Relaxed structures: Fd-3m MgRh2O4(100) on Fm-3m SrS(100)

1 cell of MgRh2O4(100) on 2 of SrS(100), with [01-1] along [001]; the film is strained by −0.1% and −0.1% in the plane and +0.1% along its normal. The learned potential PET-MAD placed the film on the substrate, for up to three pairs of terminations. DFT then relaxed up to 6 Å on each side of the interface, with the rest of the substrate held and the rest of the film rigid, and the same atoms of each slab alone.

The interface (11 Mg, 44 O, 22 Rh, 12 S and 12 Sr atoms), relaxed in r2SCAN+rVV10:
101
Lattice="4.2603 4.2603 0 -4.2603 4.2603 0 0 0 53.76" pbc="T T F"
S 0.004 0.003 6.549
S 0.004 4.264 6.549
Sr -2.126 2.133 6.595
Sr -2.126 6.393 6.595
Sr -4.255 4.264 9.536
Sr 0.005 4.264 9.536
S -2.127 2.134 9.552
S 2.133 2.134 9.552
S 0 0 12.558
Sr -2.13 2.13 12.558
Sr 2.13 2.13 12.558
S 0 4.26 12.558
Sr 0 0 15.571
S -2.13 2.13 15.571
S 2.13 2.13 15.571
Sr 0 4.26 15.571
Sr 2.122 6.393 18.494
S 0.003 0.015 18.578
S -0.027 4.283 18.589
Sr 2.113 2.161 18.654
S 2.111 6.404 21.336
Sr -0.082 4.281 21.65
Sr -4.225 4.24 21.653
S 2.111 2.231 21.806
O -0.21 1.304 23.593
Rh 2.211 5.904 23.564
O 0.403 5.419 23.753
Mg 1.194 2.16 24.552
Rh -1.996 3.263 25.644
Rh 0.148 5.454 25.643
O 2.17 5.525 25.63
O 0.103 3.391 25.705
O -1.888 5.351 25.693
O 0.269 7.43 25.727
Mg 3.385 4.379 26.703
O -1.885 3.465 27.666
O 0.059 5.388 27.7
O 0.236 1.312 27.845
O 2.183 3.268 27.848
Rh 0.151 3.352 27.753
Rh -1.982 5.488 27.752
Mg 1.203 6.563 28.807
O 0.224 3.288 29.804
O -2.063 5.582 29.805
Rh 0.145 1.239 29.888
Rh 2.275 3.369 29.886
O 2.353 5.418 29.971
O 0.067 7.713 29.971
Mg -0.919 4.433 30.954
O 0.06 1.161 31.938
O 2.356 3.45 31.938
Rh 2.274 5.501 32.021
Rh 0.145 7.632 32.02
O -2.069 3.292 32.105
O 0.226 5.58 32.104
Mg 1.21 2.304 33.088
O 2.197 5.582 34.072
O 0.224 7.548 34.071
Rh -1.985 3.369 34.153
O 0.067 3.453 34.237
O -1.907 5.418 34.238
Rh 0.145 5.499 34.154
Mg 3.341 4.433 35.22
O -1.904 3.45 36.204
O 0.06 5.422 36.204
Rh 0.145 3.371 36.287
Rh -1.987 5.501 36.287
O 0.226 1.32 36.371
O 2.191 3.292 36.371
Mg 1.21 6.565 37.355
O 0.224 3.288 38.337
O -2.063 5.582 38.338
Rh 0.145 1.239 38.421
Rh 2.275 3.369 38.42
O 2.353 5.418 38.504
O 0.067 7.713 38.504
Mg -0.919 4.433 39.487
O 0.06 1.161 40.471
O 2.356 3.45 40.471
O -2.069 3.292 40.638
Rh 2.274 5.501 40.554
O 0.226 5.58 40.638
Rh 0.145 7.632 40.553
Mg 1.205 2.313 41.629
O 2.178 5.591 42.597
O 0.219 7.548 42.598
Rh -1.993 3.364 42.679
O 0.045 3.466 42.735
O -1.887 5.396 42.743
Rh 0.136 5.497 42.694
Mg 3.246 4.362 43.712
O 2.098 3.215 44.739
O -1.96 3.423 44.717
O 0.184 1.282 44.816
Rh 0.107 3.327 44.836
O -0.013 5.388 44.781
Rh -2.081 5.489 44.798
Mg 1.061 6.655 45.826
O 0.113 2.892 46.708
Rh 0.411 1.076 46.806
O 0.516 7.825 47.219

The strained slab of Fd-3m MgRh2O4(100) alone (11 Mg, 44 O and 22 Rh atoms), relaxed in r2SCAN+rVV10:
77
Lattice="4.2603 4.2603 0 -4.2603 4.2603 0 0 0 38.4" pbc="T T F"
O -0.111 1.637 7.234
Rh 2.353 5.75 7.573
O 0.515 5.476 7.713
Mg 1.093 2.107 8.621
Rh -1.963 3.259 9.628
Rh 0.19 5.461 9.579
O 2.258 5.521 9.555
O 0.117 3.403 9.711
O -1.856 5.356 9.664
O 0.306 7.433 9.722
Mg 3.4 4.34 10.717
Rh 0.148 3.369 11.746
O -1.887 3.478 11.651
O 0.048 5.403 11.682
Rh -1.983 5.497 11.734
O 0.224 1.321 11.826
O 2.176 3.277 11.838
Mg 1.195 6.57 12.793
O 0.217 3.296 13.791
O -2.071 5.59 13.793
Rh 0.137 1.247 13.875
Rh 2.268 3.377 13.874
O 2.345 5.426 13.958
O 0.059 7.721 13.958
Mg -0.927 4.441 14.941
O 0.053 1.169 15.925
O 2.348 3.458 15.925
Rh 2.266 5.509 16.008
Rh 0.137 7.639 16.008
O -2.077 3.3 16.092
O 0.218 5.588 16.091
Mg 1.202 2.312 17.075
Rh -1.993 3.377 18.14
Rh 0.137 5.507 18.142
O 2.189 5.59 18.059
O 0.217 7.556 18.058
O 0.059 3.461 18.225
O -1.915 5.426 18.225
Mg 3.333 4.441 19.207
O -1.912 3.458 20.192
O 0.052 5.429 20.192
Rh 0.137 3.379 20.274
Rh -1.994 5.509 20.274
O 0.218 1.328 20.358
O 2.183 3.3 20.358
Mg 1.202 6.573 21.342
O 0.217 3.296 22.325
O -2.071 5.59 22.326
Rh 0.137 1.247 22.408
Rh 2.268 3.377 22.407
O 2.345 5.426 22.491
O 0.059 7.721 22.491
Mg -0.927 4.441 23.474
O 0.053 1.169 24.458
O 2.348 3.458 24.458
Rh 2.266 5.509 24.541
Rh 0.137 7.639 24.541
O -2.077 3.3 24.625
O 0.218 5.588 24.625
Mg 1.197 2.321 25.616
O 2.171 5.598 26.585
O 0.212 7.556 26.585
Rh -2.001 3.372 26.666
O 0.037 3.474 26.722
O -1.895 5.404 26.73
Rh 0.129 5.505 26.681
Mg 3.239 4.37 27.699
O 2.09 3.223 28.727
O -1.968 3.431 28.704
O 0.176 1.29 28.803
Rh 0.099 3.335 28.823
O -0.02 5.396 28.768
Rh -2.089 5.497 28.785
Mg 1.054 6.663 29.813
O 0.106 2.9 30.695
Rh 0.403 1.084 30.793
O 0.508 7.833 31.206

The interface (11 Mg, 44 O, 22 Rh, 12 S and 12 Sr atoms), relaxed in r2SCAN+rVV10:
101
Lattice="4.2603 4.2603 0 -4.2603 4.2603 0 0 0 53.76" pbc="T T F"
S 0.004 0.003 6.53
S 0.004 4.264 6.53
Sr -2.126 2.133 6.576
Sr -2.126 6.393 6.576
S -2.127 2.134 9.533
S 2.133 2.134 9.533
Sr -4.255 4.264 9.518
Sr 0.005 4.264 9.518
S 0 0 12.54
Sr -2.13 2.13 12.54
Sr 2.13 2.13 12.54
S 0 4.26 12.54
Sr 0 0 15.552
S -2.13 2.13 15.552
S 2.13 2.13 15.552
Sr 0 4.26 15.552
Sr 2.12 2.129 18.475
Sr -2.149 2.158 18.635
S 0.001 4.272 18.559
S 4.231 4.279 18.57
S 2.108 2.136 21.317
Sr 0.032 4.233 21.632
Sr 4.175 4.274 21.629
S -2.153 2.225 21.788
Rh -2.054 5.893 23.544
O -0.214 5.554 23.575
O 0.4 1.147 23.734
Mg 1.191 6.41 24.532
Rh 0.144 1.182 25.624
Rh 2.26 3.252 25.625
O -2.095 5.514 25.611
O 0.264 3.158 25.708
O 2.368 5.34 25.673
O 0.099 7.64 25.686
Mg -0.88 4.368 26.683
O 2.371 3.454 27.646
O 0.054 1.117 27.681
Rh 2.274 5.477 27.732
Rh 0.147 7.601 27.734
O -2.082 3.257 27.829
O 0.231 5.561 27.826
Mg 1.198 2.292 28.786
O 2.193 5.571 29.786
O 0.22 7.537 29.785
Rh -1.989 3.357 29.867
Rh 0.141 5.488 29.868
O 0.062 3.441 29.951
O -1.912 5.407 29.951
Mg 3.336 4.422 30.934
O -1.909 3.439 31.918
O 0.056 5.41 31.918
Rh 0.14 3.36 32.001
Rh -1.991 5.49 32.001
O 0.222 1.309 32.085
O 2.187 3.281 32.085
Mg 1.206 6.553 33.069
Rh 0.141 1.228 34.135
O 0.22 3.277 34.051
Rh 2.271 3.357 34.134
O -2.068 5.571 34.052
O 2.348 5.407 34.218
O 0.062 7.702 34.218
Mg -0.924 4.422 35.201
O 0.056 1.15 36.185
O 2.352 3.439 36.185
Rh 2.269 5.49 36.268
Rh 0.14 7.62 36.267
O -2.074 3.281 36.352
O 0.222 5.569 36.352
Mg 1.206 2.293 37.335
O 2.193 5.571 38.319
O 0.22 7.537 38.318
Rh -1.989 3.357 38.4
Rh 0.141 5.488 38.401
O 0.062 3.441 38.484
O -1.912 5.407 38.485
Mg 3.336 4.422 39.467
O -1.909 3.439 40.451
Rh 0.14 3.36 40.534
O 0.056 5.41 40.452
Rh -1.991 5.49 40.534
O 0.222 1.309 40.618
O 2.187 3.281 40.618
Mg 1.214 6.536 41.618
O 0.236 3.275 42.585
Rh 2.29 3.356 42.642
O -2.067 5.572 42.568
Rh 0.156 1.239 42.711
O 0.074 7.736 42.745
O 2.4 5.422 42.767
Mg -1.086 4.283 43.708
O 2.364 3.326 44.625
O 0.181 5.525 44.636
O 0.023 1.096 44.832
O -2.135 3.099 44.841
Rh 2.173 5.343 44.835
Rh 0.142 7.511 44.782
Mg 1.146 2.562 45.96
Rh -0.382 5.491 46.53
O 1.353 4.646 46.581
O -1.967 5.906 47.24

The strained slab of Fd-3m MgRh2O4(100) alone (11 Mg, 44 O and 22 Rh atoms), relaxed in r2SCAN+rVV10:
77
Lattice="4.2603 4.2603 0 -4.2603 4.2603 0 0 0 38.4" pbc="T T F"
O -0.118 5.878 7.213
Rh -1.914 5.731 7.552
O 0.509 1.196 7.692
Mg 1.087 6.349 8.601
O -2.009 5.502 9.534
Rh 0.183 1.182 9.559
Rh 2.291 3.24 9.607
O 2.397 5.337 9.643
O 0.3 3.154 9.702
O 0.11 7.644 9.691
Mg -0.866 4.322 10.697
O 2.367 3.459 11.63
O 0.041 1.124 11.662
Rh 2.271 5.478 11.714
Rh 0.141 7.61 11.725
O -2.091 3.258 11.817
O 0.217 5.562 11.805
Mg 1.188 2.291 12.772
O 2.183 5.571 13.772
O 0.21 7.538 13.771
Rh -1.999 3.358 13.853
O 0.052 3.442 13.937
O -1.922 5.407 13.938
Rh 0.131 5.489 13.854
Mg 3.326 4.423 14.92
O -1.919 3.439 15.904
O 0.046 5.411 15.904
Rh 0.13 3.361 15.987
Rh -2.001 5.491 15.987
O 0.212 1.309 16.071
O 2.177 3.282 16.071
Mg 1.195 6.554 17.055
O 0.21 3.277 18.037
O -2.078 5.572 18.038
Rh 0.131 1.228 18.121
Rh 2.261 3.358 18.12
O 2.338 5.407 18.204
O 0.052 7.702 18.204
Mg -0.934 4.423 19.187
O 0.046 1.151 20.171
O 2.341 3.439 20.171
O -2.084 3.282 20.338
Rh 2.259 5.491 20.254
O 0.212 5.57 20.338
Rh 0.13 7.621 20.253
Mg 1.196 2.294 21.321
O 2.183 5.571 22.305
O 0.21 7.538 22.304
Rh -1.999 3.358 22.386
Rh 0.131 5.489 22.387
O 0.052 3.442 22.471
O -1.922 5.407 22.471
Mg 3.326 4.423 23.453
O -1.919 3.439 24.437
O 0.046 5.411 24.438
Rh 0.13 3.361 24.52
Rh -2.001 5.491 24.52
O 0.212 1.309 24.604
O 2.177 3.282 24.604
Mg 1.204 6.537 25.605
O 0.226 3.276 26.571
Rh 2.28 3.357 26.628
O -2.078 5.573 26.554
Rh 0.146 1.239 26.697
O 0.064 7.737 26.731
O 2.39 5.423 26.753
Mg -1.096 4.284 27.695
O 2.354 3.327 28.611
O 0.171 5.526 28.622
O 0.013 1.097 28.818
O -2.145 3.099 28.827
Rh 2.163 5.344 28.821
Rh 0.132 7.512 28.768
Mg 1.136 2.563 29.946
Rh -0.392 5.491 30.516
O 1.343 4.647 30.567
O -1.977 5.907 31.226
